Relaxed crystal structures

BiMn3Sb5O18 (P3), relaxed in r2SCAN+U:
{"group": "P3", "cell": {"a": 8.923, "c": 4.725}, "sites": [["Mn", "3d", 0.3682, 0.0041, 0], ["Sb", "1a", 0, 0, 0.0041], ["Bi", "1b", "1/3", "2/3", 0.4942], ["Sb", "1c", "2/3", "1/3", 0.5113], ["Sb", "3d", 0.6994, 0.0042, 0.5033], ["O", "3d", 0.1047, 0.2107, 0.2415], ["O", "3d", 0.2123, 0.1019, 0.7684], ["O", "3d", 0.1052, 0.5855, 0.2662], ["O", "3d", 0.2131, 0.7796, 0.7268], ["O", "3d", 0.5921, 0.1194, 0.7341], ["O", "3d", 0.7787, 0.2244, 0.288]]}

MnPt3O4 (Cmmm), relaxed in r2SCAN+U:
{"group": "Cmmm", "cell": {"a": 6.435, "b": 6.168, "c": 5.272}, "sites": [["Mn", "2a", 0, 0, 0], ["Pt", "2b", 0.5, 0, 0], ["Pt", "4f", 0.25, 0.25, 0.5], ["O", "8o", 0.2583, 0, 0.2481]]}

MnRhSbO6 (P42nm), relaxed in r2SCAN+U:
{"group": "P4_2nm", "cell": {"a": 4.549, "c": 9.142}, "sites": [["Mn", "2a", 0, 0, 0], ["Rh", "2a", 0, 0, 0.3334], ["Sb", "2a", 0, 0, 0.6662], ["O", "4c", 0.2988, 0.2988, 0.0023], ["O", "4c", 0.311, 0.311, 0.3369], ["O", "4c", 0.3085, 0.3085, 0.6585]]}

Ag3MnO4 (P-43n), relaxed in r2SCAN+U:
{"group": "P-43n", "cell": {"a": 6.066}, "sites": [["Ag", "6d", 0.25, 0, 0.5], ["Mn", "2a", 0, 0, 0], ["O", "8e", 0.163, 0.163, 0.163]]}
